Relaxed structures from a DFT study of the reaction C=C + H2O → C(OH)-CH of one molecule with one C=C bond in hydrogenated amorphous carbon (a-C:H) with 36% H (modelled as C96H54)

They can include metastable forms, forms that only their symmetry keeps from distorting, and reference structures, such as a clean host or a free molecule. Many lattices were held, and may come from another functional. Learned potentials proposed many of the starting structures, and made any amorphous part.

A cell of the film with the gas or its products, at a minimum along the reaction's path (96 C, 56 H and 1 O atoms), relaxed in r2SCAN+rVV10:
153
Lattice="10.7473 0.3536 -0.4012 0.3643 10.5451 0.0131 -0.4098 0.0125 10.3852" pbc="T T T"
C 9.963 5.823 -0.091
H 1.189 2.856 -0.019
C 3.354 7.936 0.124
C 9.798 10.347 0.146
C 6.369 5.544 0.202
C 7.689 5.867 0.187
C 0.414 7.993 0.167
H 3.521 2.231 0.287
H 5.836 2.496 0.284
C 8.066 8.363 0.339
H 1.198 4.977 0.449
H 10.633 1.554 0.567
H 3.815 3.94 0.601
H 2.61 6.043 0.721
C 10.289 8.086 0.727
C 6.649 8.784 0.743
C 5.433 6.623 0.842
H 8.915 1.685 0.925
C 9.774 1.022 0.998
C 8.252 6.971 0.999
C 9.258 9.137 0.963
C 9.765 6.741 1.098
H 3.221 8.283 1.155
H 6.675 9.76 1.244
H 8.633 3.55 1.434
H 7.203 4.05 1.402
H 4.623 6.122 1.381
O 7.723 3.237 1.558
C 6.178 7.655 1.74
H 4.2 1.326 2.187
C 7.497 7.137 2.259
C 10.281 6.291 2.448
C 8.88 9.353 2.405
C 10.014 0.8 2.509
H 1.663 1.82 2.54
H 3.529 3.694 2.692
H 0.335 5.203 2.783
H 7.399 6.215 2.846
H 4.863 9.107 2.757
H 9.823 1.774 2.979
C 5.518 8.259 2.992
H 5.834 2.818 3.12
C 8.024 8.262 3.132
C 9.336 10.398 3.115
C 1.777 0.937 3.182
H 10.581 3.839 3.219
C 0.714 0.128 3.342
C 4.379 1.236 3.266
H 4.444 5.806 3.319
H 5.109 0.431 3.397
H 7.759 2.011 3.525
H 8.024 3.752 3.507
H 4.908 7.541 3.55
C 3.945 3.672 3.707
C 9.982 6.714 3.709
C 4.995 2.547 3.771
C 6.725 8.686 3.81
C 3.056 0.899 4.009
C 4.653 4.963 3.966
H 1.199 9.797 3.997
H 1.858 3.337 4.096
C 9.043 7.777 4.131
C 10.068 3.922 4.169
C 8.725 3.908 4.308
C 7.682 1.388 4.4
C 8.645 10.739 4.395
H 3.493 10.44 4.469
C 2.777 3.332 4.694
C 5.569 5.034 4.933
C 10.68 6.159 4.88
C 6.811 9.22 5.022
H 6.154 5.941 5.1
C 2.938 1.897 5.22
C 5.454 2.475 5.236
H 2.242 5.289 5.233
C 9.188 8.516 5.26
H 0.816 1.474 5.365
C 10.645 4.642 5.366
C 6.752 1.667 5.508
C 8.198 9.664 5.465
C 8.353 4.211 5.668
H 5.947 9.409 5.657
H 6.375 0.694 5.762
C 2.47 4.374 5.789
H 0.432 8.848 5.755
C 5.738 3.883 5.869
C 10.548 8.491 5.925
C 1.691 1.514 6.021
C 4.273 1.844 6.053
H 4.467 0.778 6.25
C 0.295 6.714 6.2
C 9.472 4.584 6.334
H 10.089 10.814 6.29
H 1.819 0.508 6.459
C 7.167 3.799 6.496
C 1.204 3.968 6.552
H 3.646 5.868 6.695
C 7.376 2.277 6.867
C 3.448 4.823 6.922
C 8.206 10.101 7.012
C 1.501 2.516 7.114
C 4.755 4.053 7.119
H 5.244 6.681 7.074
C 9.174 0.327 7.224
H 7.39 5.761 7.206
C 8.867 1.841 7.31
C 4.239 2.599 7.415
C 0.767 6.293 7.449
H 8.291 9.124 7.5
C 9.831 2.729 7.648
C 7.15 4.78 7.641
C 9.621 4.259 7.801
C 1.161 4.925 7.77
C -0.012 8.428 7.831
C 7.067 10.77 7.799
C 6.473 1.557 7.903
C 2.81 2.477 7.963
C 5.334 6.343 8.114
C 10.376 9.893 8.13
C 5.688 4.844 8.161
C 0.536 2.119 8.284
C 2.604 4.847 8.28
H 2.777 1.457 8.384
C 0.555 7.232 8.396
H 6.439 10.095 8.361
H 6.203 6.885 8.498
H 0.74 1.074 8.55
C 5.145 2.034 8.551
C 8.297 4.45 8.608
H 4.699 1.091 8.899
C 0.214 4.409 8.878
H 8.104 3.445 9.007
C 4.161 6.684 8.952
H 5.778 8.716 9.016
C 2.521 3.458 9.056
C 3 6.033 9.088
C 0.996 3.161 9.33
C 5.715 4.335 9.618
H 7.803 8.33 9.638
H 6.688 3.881 9.721
C 10.583 9.817 9.656
C 4.943 3.018 9.824
C 8.396 5.347 9.799
C 0.71 6.888 9.824
H 2.622 8.75 9.83
H 8.594 10.68 9.847
H 4.644 9.694 9.933
C 5.254 8.784 9.969
C 0.117 5.404 10.069
C 4.366 7.571 10.137
C 3.463 3.179 10.208
C 2.187 6.682 10.2
H 0.726 10.067 10.308

A cell of the film after the reaction (96 C, 56 H and 1 O atoms), relaxed in r2SCAN+rVV10:
153
Lattice="10.7473 0.3536 -0.4012 0.3643 10.5451 0.0131 -0.4098 0.0125 10.3852" pbc="T T T"
C 9.972 5.837 -0.121
H 1.186 2.847 -0.03
C 3.363 7.947 0.106
C 9.716 10.296 0.119
C 0.406 7.982 0.168
H 3.494 2.171 0.263
H 5.82 2.383 0.266
C 8.052 8.213 0.344
H 1.195 4.981 0.438
C 6.265 5.309 0.436
H 10.421 1.599 0.474
C 7.798 5.518 0.507
H 3.837 3.868 0.6
H 2.608 6.068 0.735
C 10.286 8.056 0.729
C 6.671 8.716 0.748
H 8.73 1.631 0.941
C 5.405 6.622 0.853
C 9.224 9.066 0.949
C 9.632 1.004 0.954
C 9.797 6.705 1.124
C 8.27 6.85 1.089
H 3.22 8.316 1.129
H 6.758 9.696 1.235
H 6.096 4.699 1.333
O 8.127 4.427 1.447
H 4.563 6.196 1.404
H 9.093 4.344 1.478
C 6.18 7.623 1.761
H 4.189 1.364 2.155
C 7.493 7.096 2.32
C 8.861 9.316 2.391
C 9.969 0.795 2.451
C 10.348 6.281 2.46
H 1.598 1.901 2.561
H 3.541 3.731 2.689
H 4.892 9.121 2.743
H 0.423 5.213 2.814
H 9.783 1.768 2.924
H 7.37 6.208 2.95
C 5.523 8.261 3.001
C 1.735 0.984 3.147
H 5.833 2.834 3.103
C 9.32 10.375 3.085
C 4.359 1.26 3.234
H 10.603 3.833 3.22
C 8.025 8.24 3.152
C 0.689 0.139 3.25
H 4.479 5.826 3.335
H 5.077 0.442 3.362
H 7.753 1.996 3.504
H 8.048 3.755 3.484
H 4.887 7.57 3.564
C 3.957 3.695 3.704
C 10.016 6.71 3.711
C 4.994 2.559 3.756
C 6.73 8.674 3.825
H 1.196 9.769 3.846
C 3.027 0.927 3.967
C 4.674 4.976 3.977
H 1.867 3.383 4.091
C 9.065 7.768 4.133
C 10.086 3.918 4.167
C 8.741 3.888 4.298
C 7.678 1.37 4.378
H 3.455 10.46 4.411
C 8.645 10.723 4.372
C 2.786 3.355 4.688
C 10.705 6.16 4.884
C 5.582 5.034 4.954
C 6.825 9.204 5.036
H 6.168 5.936 5.134
C 2.929 1.91 5.193
C 5.456 2.471 5.222
H 0.805 1.493 5.341
H 2.269 5.308 5.256
C 9.216 8.512 5.256
C 10.659 4.645 5.363
C 6.753 1.654 5.489
C 8.218 9.653 5.457
H 6.372 0.681 5.74
C 8.36 4.196 5.66
H 0.461 8.849 5.746
H 5.969 9.395 5.681
C 2.492 4.384 5.798
C 5.746 3.872 5.876
C 10.578 8.494 5.92
C 1.682 1.523 5.995
C 4.266 1.835 6.025
H 4.454 0.766 6.207
C 0.324 6.716 6.202
C 9.478 4.582 6.325
H 10.11 10.81 6.285
H 1.81 0.513 6.42
C 7.176 3.777 6.495
C 1.22 3.972 6.551
H 3.694 5.861 6.726
C 7.38 2.256 6.854
C 3.474 4.816 6.941
C 8.227 10.088 6.997
C 1.502 2.515 7.1
C 4.768 4.027 7.134
C 9.187 0.322 7.216
H 7.374 5.73 7.222
H 5.385 6.685 7.198
C 8.871 1.833 7.299
C 4.237 2.572 7.398
C 0.795 6.296 7.45
H 8.318 9.111 7.483
C 9.832 2.726 7.637
C 7.159 4.741 7.653
C 9.63 4.257 7.792
C 1.179 4.923 7.77
C 0.013 8.433 7.828
C 7.078 10.74 7.772
C 6.473 1.523 7.881
C 2.807 2.458 7.947
C 10.383 9.891 8.128
C 5.709 4.784 8.205
C 5.389 6.283 8.22
C 0.537 2.114 8.271
C 2.619 4.832 8.292
H 6.446 10.056 8.319
H 2.768 1.436 8.363
C 0.579 7.239 8.394
H 0.74 1.069 8.534
C 5.135 1.973 8.521
C 8.314 4.442 8.61
H 6.253 6.767 8.697
H 4.687 1.02 8.835
C 0.224 4.409 8.868
C 2.527 3.433 9.049
H 8.132 3.442 9.031
C 4.185 6.645 8.994
H 5.785 8.715 9.025
C 3.014 6.013 9.11
C 0.999 3.153 9.321
C 5.714 4.237 9.644
H 7.795 8.156 9.645
C 10.546 9.806 9.66
C 4.939 2.924 9.806
H 6.695 3.796 9.771
C 8.418 5.344 9.785
C 0.722 6.893 9.819
H 2.643 8.749 9.792
H 8.51 10.582 9.802
C 0.128 5.415 10.048
C 5.271 8.768 9.985
H 4.674 9.688 9.981
C 4.376 7.561 10.15
C 3.462 3.115 10.197
C 2.192 6.69 10.202
H 0.665 10.078 10.345

A cell of the film with the gas or its products, at a minimum along the reaction's path (96 C, 56 H and 1 O atoms), relaxed in r2SCAN+rVV10:
153
Lattice="10.2548 -0.0977 -0.2893 -0.0942 10.4037 0.2877 -0.2813 0.2827 10.4784" pbc="T T T"
C 7.526 5.344 -0.017
C 7.963 1.735 0.408
C 5.568 1.969 0.408
C 8.168 3.054 0.394
C 4.851 5.104 0.52
H 1.783 6.615 0.519
H 2.409 8.974 0.462
C 6.424 10.151 0.57
H 4.356 9.364 0.658
H 10.169 0.427 0.835
C 3.11 1.234 0.797
H 0.856 4.469 0.915
C 4.555 1.001 1.105
H 4.525 5.955 1.118
C 5.051 9.962 1.252
H 7.414 7.701 1.355
H 8.165 9.321 1.375
C 7.746 5.133 1.46
C 0.524 3.687 1.593
C 4.866 4.009 1.597
C 8.278 0.938 1.675
C 2.506 2.046 1.667
C 8.196 3.721 1.731
H 5.004 7.269 1.728
C 7.443 10.059 1.693
C 1.151 2.522 1.811
C 5.74 2.768 1.784
C 9.779 0.529 1.859
H 9.693 8.797 1.912
C 9.646 3.778 2.304
H 1.647 9.371 2.312
C 3.763 3.921 2.355
H 2.984 4.681 2.373
C 7.112 7.412 2.367
C 4.751 1.738 2.466
C 7.445 5.936 2.492
C 7.076 2.959 2.607
C 5.58 7.685 2.558
C 5.356 9.225 2.605
H 0.699 6.835 2.735
H 3.167 7.878 2.74
C 9.895 9.481 2.748
C 0.398 1.698 2.816
C 3.455 2.522 2.807
H 9.761 4.759 2.769
C 7.695 1.603 3.004
C 6.761 9.674 2.973
C 9.985 2.68 3.329
C 1.142 9.344 3.289
H 3.422 9.865 3.414
H 1.1 1.206 3.477
C 7.568 8.476 3.458
C 6.703 0.511 3.648
C 5.113 0.824 3.631
H 2.711 6.425 3.596
O 0.609 6.972 3.691
C 2.883 7.497 3.727
C 4.468 9.804 3.71
C 7.18 5.295 3.843
C 5.222 6.943 3.824
H 1.297 4.195 3.911
C 8.987 8.876 3.866
H 1.587 10.148 3.877
C 8.778 2.084 4.003
C 6.939 3.73 3.974
H 9.451 7.903 3.98
C 1.492 8.084 4.067
C 3.102 2.26 4.276
C 5.864 5.859 4.271
H 7.154 8.05 4.37
H 9.163 1.224 4.537
C 0.844 3.449 4.571
C 4.127 7.504 4.657
C 5.668 3.647 4.797
C 8.376 5.494 4.757
C 4.277 1.463 4.9
C 8.105 3.136 4.891
H 8.846 6.465 4.863
C 2.016 2.576 5.035
C 4.627 8.962 4.983
C 8.972 4.353 5.117
C 5.181 4.881 5.085
C 9.163 9.469 5.294
C 6.82 10.247 5.279
C 5.334 2.397 5.488
C 1.252 8.366 5.566
C 5.996 9.217 5.569
C 0.168 4.266 5.723
C 3.596 0.434 5.79
H 0.666 5.238 5.805
C 3.77 6.657 5.882
H 0.915 7.385 5.931
C 4.159 5.366 5.962
C 0.116 9.27 6.106
C 3.838 9.407 6.185
C 8.048 10.206 6.167
H 9.609 1.413 6.272
C 6.279 1.982 6.34
C 7.698 2.475 6.315
C 2.516 0.657 6.536
C 8.585 1.181 6.548
C 1.933 2.024 6.471
C 2.502 8.665 6.516
H 0.304 3.761 6.68
H 0.91 2.035 6.837
H 3.782 4.724 6.759
H 6.11 1.11 6.955
C 2.919 7.257 6.994
H 6.179 7.586 7.004
C 6.154 8.687 6.955
H 2.487 2.705 7.144
H 2.034 6.627 7.139
H 8.705 7.565 7.275
C 7.502 9.34 7.404
C 8.049 3.361 7.504
C 4.794 9.282 7.486
C 0.487 9.495 7.496
C 1.964 9.734 7.542
H 8.618 1.033 7.631
H 9.12 3.502 7.66
H 5.017 10.312 7.775
C 8.58 8.406 7.977
H 4.607 6.712 8.178
H 7.257 10.064 8.19
C 3.681 7.254 8.347
H 6.171 3.679 8.382
C 7.249 3.827 8.469
C -0.298 9.113 8.517
C 4.01 8.697 8.653
H 8.203 7.982 8.916
C 2.685 9.502 8.892
H 6.379 1.537 9.143
H 5.624 5.527 9.121
H 3.635 4.592 9.157
H 2.981 10.487 9.274
C 2.94 6.618 9.494
H 8.877 4.576 9.556
H 4.617 8.735 9.563
C 7.814 4.35 9.766
C 0.29 9.19 9.899
C 3.356 5.249 9.995
C 1.8 8.827 9.978
H 4.841 2.914 10.135
C 5.768 5.884 10.144
H 7.797 6.495 10.083
H 5.642 6.972 10.084
C 6.432 1.445 10.23
C 2.035 7.351 10.154
H 6.338 9.665 10.29
H 0.156 10.21 10.292
H 2.336 1.161 10.374
H 2.524 4.776 10.52
H -0.26 8.529 10.586

A cell of the film after the reaction (96 C, 56 H and 1 O atoms), relaxed in r2SCAN+rVV10:
153
Lattice="10.2548 -0.0977 -0.2893 -0.0942 10.4037 0.2877 -0.2813 0.2827 10.4784" pbc="T T T"
H 2.81 4.494 0.044
C 7.53 5.345 -0.014
C 7.969 1.735 0.409
C 5.574 1.967 0.41
C 8.171 3.054 0.394
C 4.857 5.104 0.522
H 1.796 6.633 0.541
H 2.415 8.977 0.466
C 6.431 10.149 0.573
H 4.363 9.362 0.661
H 10.175 0.428 0.837
C 3.117 1.233 0.798
H 0.862 4.478 0.922
C 4.561 1 1.107
H 4.531 5.954 1.12
C 5.058 9.96 1.255
H 7.422 7.7 1.358
H 8.176 9.321 1.379
C 7.747 5.131 1.462
C 0.53 3.688 1.59
C 4.873 4.008 1.598
C 8.285 0.938 1.677
C 2.512 2.046 1.668
C 8.199 3.72 1.732
H 5.01 7.268 1.732
C 7.451 10.058 1.695
C 1.157 2.523 1.811
C 5.746 2.767 1.786
C 9.786 0.53 1.861
H 9.716 8.794 1.92
C 9.652 3.778 2.301
H 1.658 9.393 2.319
C 3.769 3.921 2.355
H 2.987 4.679 2.362
C 7.119 7.411 2.369
C 4.757 1.737 2.468
C 7.447 5.934 2.493
C 7.082 2.958 2.608
C 5.588 7.684 2.561
C 5.364 9.224 2.608
H 9.76 4.769 2.745
H 3.168 7.869 2.735
C 0.404 1.701 2.816
C 3.462 2.521 2.808
C 9.905 9.484 2.751
C 7.701 1.603 3.006
C 6.77 9.673 2.975
C 9.99 2.682 3.328
C 1.155 9.357 3.295
H 3.43 9.863 3.415
H 1.104 1.209 3.477
O 0.613 7.056 3.517
C 7.577 8.474 3.46
C 5.12 0.823 3.632
H 2.735 6.422 3.579
C 6.71 0.51 3.651
C 2.89 7.496 3.726
C 4.475 9.802 3.712
C 7.186 5.295 3.845
C 5.229 6.944 3.828
H 1.313 4.181 3.902
C 8.997 8.876 3.867
H 1.592 10.154 3.898
C 8.785 2.085 4.005
C 6.945 3.731 3.976
H 0.836 6.219 3.952
H 9.463 7.904 3.979
C 1.497 8.088 4.051
C 3.109 2.259 4.277
C 5.872 5.86 4.276
H 7.163 8.05 4.373
H 9.171 1.226 4.538
C 0.851 3.446 4.573
C 4.132 7.505 4.658
C 5.674 3.647 4.799
C 8.385 5.496 4.756
C 4.283 1.462 4.901
C 8.11 3.136 4.893
H 8.847 6.471 4.869
C 2.024 2.575 5.038
C 4.633 8.961 4.985
C 8.978 4.354 5.119
C 5.187 4.881 5.087
C 9.169 9.467 5.296
C 6.827 10.246 5.281
C 5.34 2.397 5.49
C 1.255 8.365 5.563
C 6.003 9.216 5.571
C 0.17 4.253 5.731
C 3.603 0.433 5.792
H 0.679 5.216 5.87
C 3.773 6.657 5.883
H 0.921 7.384 5.937
C 4.162 5.366 5.962
C 0.121 9.267 6.11
C 3.844 9.406 6.186
C 8.054 10.205 6.169
H 9.616 1.411 6.274
C 6.285 1.981 6.341
C 7.704 2.475 6.318
C 2.523 0.655 6.538
C 8.591 1.18 6.55
C 1.94 2.022 6.473
C 2.507 8.665 6.517
H 0.291 3.723 6.677
H 0.916 2.027 6.839
H 3.786 4.724 6.76
H 6.117 1.109 6.955
C 2.924 7.257 6.997
H 6.185 7.586 7.008
C 6.16 8.687 6.957
H 2.49 2.703 7.149
H 2.038 6.629 7.146
H 8.71 7.564 7.283
C 7.508 9.339 7.406
C 8.054 3.36 7.508
C 4.8 9.281 7.488
C 0.493 9.493 7.5
C 1.969 9.733 7.544
H 8.624 1.033 7.633
H 9.125 3.497 7.669
H 5.023 10.311 7.777
C 8.586 8.408 7.983
H 4.61 6.712 8.182
H 7.262 10.064 8.191
C 3.685 7.255 8.35
H 6.175 3.683 8.383
C 7.253 3.828 8.47
C -0.291 9.113 8.523
C 4.016 8.697 8.655
H 8.208 7.986 8.923
C 2.692 9.503 8.895
H 6.385 1.535 9.145
H 5.629 5.531 9.123
H 3.64 4.595 9.159
H 2.988 10.488 9.273
C 2.944 6.62 9.499
H 8.881 4.578 9.559
H 4.623 8.735 9.565
C 7.819 4.351 9.768
C 0.297 9.19 9.905
C 3.361 5.251 9.997
C 1.808 8.829 9.982
H 4.847 2.913 10.137
C 5.773 5.886 10.146
H 7.804 6.496 10.091
H 5.647 6.974 10.089
C 6.438 1.443 10.232
C 2.043 7.354 10.167
H 6.345 9.663 10.292
H 0.162 10.211 10.295
H 2.343 1.158 10.377
H -0.247 8.529 10.594

A cell of the film with the gas or its products, at a minimum along the reaction's path (96 C, 56 H and 1 O atoms), relaxed in r2SCAN+rVV10:
153
Lattice="10.3163 0.1272 0.0438 0.1271 10.4999 -0.0639 0.0438 -0.0637 10.2282" pbc="T T T"
C 3.814 0.414 0.126
C 4.503 6.684 0.057
C 6.413 8.6 0.116
C 8.276 10.126 0.16
C 5.075 4.187 0.281
C 9.744 10.469 0.261
H 9.69 1.044 0.469
H 3.929 7.488 0.522
H 6.444 1.714 0.573
C 1.02 8.472 0.775
H 8.873 3.014 0.942
C 2.322 9.268 0.884
H 3.863 2.656 0.993
C 4.523 5.503 1.006
C 4.784 0.453 1.06
C 8.862 6.841 1.077
C 7.84 5.667 1.247
C 5.659 1.689 1.327
C 4.85 3.011 1.304
C 3.024 5.293 1.337
C 10.224 6.394 1.446
C 1.016 7.042 1.427
H 0.314 1.814 1.541
C 6.589 6.525 1.464
C 10.269 9.657 1.487
C 6.536 9.091 1.587
C 7.829 10.027 1.62
H 7.291 3.108 1.672
H 0.324 4.167 1.726
C 5.194 9.756 1.835
C 8.353 3.176 1.892
C 5.389 5.922 2.11
C 2.224 6.464 2.112
C 10.079 5.118 2.234
C 8.483 7.747 2.228
C 8.963 9.152 2.188
C 2.778 9.617 2.236
C 8.524 4.669 2.329
H 2.928 7.271 2.299
C 6.97 7.776 2.287
H 2.374 3.36 2.354
C 3.091 4.183 2.482
H 4.89 6.816 2.471
C 4.172 9.226 2.521
C 10.288 1.577 2.558
C 0.511 10.465 2.634
C 7.629 0.769 2.657
C 6.294 1.436 2.657
C 4.503 3.621 2.682
C 8.748 1.956 2.812
H 8.859 7.278 3.138
C 1.918 10.193 3.078
H 0.548 2.029 3.235
H 4.357 8.393 3.194
H 9.028 9.387 3.245
C 5.312 4.912 3.265
H 6.608 7.7 3.324
C 1.798 5.9 3.517
H 7.717 0.262 3.621
C 0.386 5.299 3.558
H 10.278 10.306 3.584
C 5.631 1.712 3.798
C 4.471 2.601 3.795
C 8.031 4.784 3.819
C 2.873 4.892 3.839
H 4.088 6.627 3.883
H 10.081 6.233 4.004
H 8.221 5.811 4.109
C 6.509 4.535 4.225
C 4.231 5.587 4.175
H 1.812 6.733 4.224
C 8.7 2.33 4.34
H 6.449 3.458 4.263
C 0.162 4.108 4.41
C 2.334 10.377 4.521
H 3.252 0.195 4.591
C 9.008 3.851 4.644
H 9.533 1.756 4.777
C 3.594 2.732 4.81
C 2.591 3.853 4.916
C 1.16 3.432 4.984
H 6.368 0.191 5.064
H 1.617 0.671 5.058
C 6.251 1.274 5.104
H 4.22 8.505 5.235
H 8.925 8.809 5.23
C 7.533 2.032 5.323
C 2.203 9.113 5.32
H 9.165 6.648 5.434
H 7.317 9.485 5.543
H 0.95 2.549 5.59
C 4.79 5.616 5.567
C 3.225 8.281 5.627
H 3.632 2.053 5.66
C 5.998 5.011 5.651
H 1.208 8.866 5.698
H 2.803 4.33 5.893
H 5.595 1.488 5.953
C 8.132 8.906 5.979
C 8.303 6.497 6.074
C 8.739 3.912 6.154
C 7.697 2.828 6.382
C 7.637 7.576 6.45
H 1.088 5.569 6.509
C 3.139 7.2 6.593
H 9.669 3.654 6.672
C 4.047 6.167 6.701
C 8.186 5.217 6.802
C 6.663 4.816 7.028
H 8.516 0.117 7.337
C 0.967 6.315 7.291
C 8.592 9.521 7.297
C 6.848 3.358 7.421
H 5.749 8.091 7.362
C 1.965 7.262 7.503
H 9.58 9.129 7.548
C 6.757 7.791 7.679
H 4.057 4.374 7.836
C 4.317 5.436 8.005
H 0.939 3.015 8.056
C 8.953 5.556 8.097
C 10.124 6.508 8.094
H 2.475 10.17 8.05
H 3.796 9.045 8.236
H 0.063 1.783 8.323
C 5.913 5.385 8.291
C 7.502 9.037 8.275
H 6.775 9.859 8.329
H 9.356 4.611 8.49
O 0.891 2.209 8.59
C 1.853 8.194 8.557
C 6.69 3.126 8.727
C 6.632 6.639 8.749
C 2.823 9.324 8.67
C 8.009 6.146 9.15
H 6.999 2.187 9.177
C 10.046 7.401 9.162
C 3.645 5.874 9.295
C 6.324 4.355 9.539
C 0.833 8.044 9.509
H 2.006 4.473 9.587
H 10.354 10.192 9.58
H 3.739 1.2 9.671
C 7.862 8.726 9.723
H 4.378 3.852 9.765
H 5.779 9.199 9.804
H 7.654 0.343 9.899
C 8.729 7.347 9.872
H 8.461 4.215 9.963
C 2.719 5.17 10.026
C 7.699 4.976 10.1
C 3.029 9.765 10.074
C 6.029 7.08 10.181

A cell of the film after the reaction (96 C, 56 H and 1 O atoms), relaxed in r2SCAN+rVV10:
153
Lattice="10.3163 0.1272 0.0438 0.1271 10.4999 -0.0639 0.0438 -0.0637 10.2282" pbc="T T T"
C 4.448 6.574 0.045
C 3.797 0.354 0.1
C 6.362 8.528 0.104
C 8.224 10.065 0.143
C 9.69 10.418 0.242
C 5.098 4.108 0.258
H 9.618 0.992 0.465
H 3.881 7.372 0.526
H 6.419 1.639 0.565
C 0.987 8.422 0.725
C 2.289 9.211 0.835
H 8.839 2.963 0.919
C 4.754 0.389 1.049
H 3.853 2.606 0.979
C 4.49 5.395 0.97
C 8.824 6.795 1.06
C 7.814 5.611 1.225
C 5.635 1.618 1.321
C 4.844 2.947 1.296
C 3.005 5.133 1.341
C 10.181 6.356 1.439
C 6.549 6.454 1.439
C 0.992 6.979 1.376
H 0.287 1.762 1.514
C 10.231 9.6 1.458
C 6.496 9.023 1.575
C 7.79 9.961 1.607
H 7.262 3.053 1.66
H 0.295 4.141 1.692
C 5.156 9.688 1.819
C 8.326 3.12 1.874
C 2.206 6.35 2.044
C 5.352 5.834 2.08
C 10.045 5.074 2.22
H 2.931 7.143 2.212
C 8.441 7.688 2.217
C 8.928 9.091 2.171
C 2.743 9.542 2.191
C 8.497 4.615 2.312
C 6.926 7.706 2.272
H 2.369 3.266 2.392
H 4.838 6.723 2.429
C 10.263 1.521 2.531
C 3.084 4.094 2.502
C 4.13 9.144 2.484
C 7.605 0.706 2.644
C 0.484 10.408 2.602
C 6.27 1.367 2.651
C 4.494 3.547 2.687
C 8.725 1.899 2.79
C 1.893 10.129 3.035
H 8.82 7.216 3.125
H 4.307 8.303 3.149
H 0.526 1.971 3.209
H 9.004 9.33 3.225
C 5.292 4.845 3.256
H 6.562 7.624 3.307
C 0.366 5.244 3.54
C 1.782 5.832 3.474
H 7.703 0.203 3.609
H 10.257 10.25 3.556
C 5.616 1.643 3.798
C 4.462 2.534 3.801
C 8.01 4.726 3.803
C 2.858 4.83 3.836
H 4.076 6.566 3.871
H 10.074 6.177 4.007
H 8.2 5.752 4.091
H 1.805 6.694 4.147
C 6.491 4.474 4.214
C 4.215 5.526 4.167
C 8.687 2.272 4.319
H 6.436 3.397 4.253
C 0.148 4.048 4.387
H 3.254 0.141 4.52
C 2.339 10.312 4.469
C 8.995 3.794 4.623
H 9.522 1.699 4.751
C 3.581 2.675 4.814
C 2.572 3.797 4.918
H 1.623 0.598 5.022
C 1.142 3.374 4.97
H 6.367 0.134 5.061
C 6.246 1.215 5.099
H 4.248 8.424 5.216
H 8.827 8.765 5.198
C 7.527 1.975 5.307
C 2.226 9.04 5.255
H 9.092 6.616 5.389
H 7.207 9.401 5.521
H 0.922 2.504 5.591
C 5.976 4.942 5.642
C 4.768 5.551 5.562
C 3.243 8.208 5.584
H 1.224 8.784 5.608
H 3.616 1.997 5.665
H 2.771 4.27 5.899
H 5.595 1.429 5.952
C 8.242 6.445 6.039
C 8.039 8.849 5.955
C 8.733 3.859 6.136
C 7.698 2.77 6.362
H 0.993 5.589 6.428
C 7.57 7.515 6.43
C 3.113 7.135 6.563
H 9.66 3.61 6.664
C 4.019 6.084 6.705
C 8.16 5.164 6.774
C 6.652 4.745 7.014
C 0.866 6.364 7.179
H 8.399 0.08 7.298
C 8.499 9.485 7.263
C 6.855 3.289 7.408
C 1.877 7.286 7.398
H 5.686 8.01 7.357
H 9.5 9.122 7.502
C 6.7 7.723 7.668
H 4.084 4.265 7.816
C 4.339 5.325 8.007
C 10.04 6.543 8.01
H 2.502 10.163 7.994
C 8.922 5.539 8.057
H 3.758 8.974 8.197
C 5.91 5.304 8.274
C 7.433 8.979 8.258
H 6.695 9.79 8.323
H 9.392 4.627 8.448
C 1.768 8.223 8.467
C 2.792 9.299 8.619
C 6.723 3.059 8.717
C 6.597 6.571 8.739
H 2.846 6.554 8.893
C 7.983 6.102 9.129
C 9.985 7.396 9.11
H 7.063 2.13 9.166
C 3.568 5.839 9.225
C 0.777 8.044 9.445
C 6.353 4.287 9.526
H 3.753 1.14 9.641
O 1.308 4.715 9.649
H 10.296 10.168 9.552
H 4.475 3.74 9.694
C 7.807 8.669 9.704
H 2.949 3.745 9.831
H 0.892 5.574 9.824
H 5.721 9.123 9.796
H 7.599 0.283 9.889
H 8.494 4.188 9.938
C 8.687 7.305 9.852
C 3.002 9.716 10.032
C 2.652 4.769 10.059
C 7.706 4.924 10.076
C 5.981 7.001 10.169
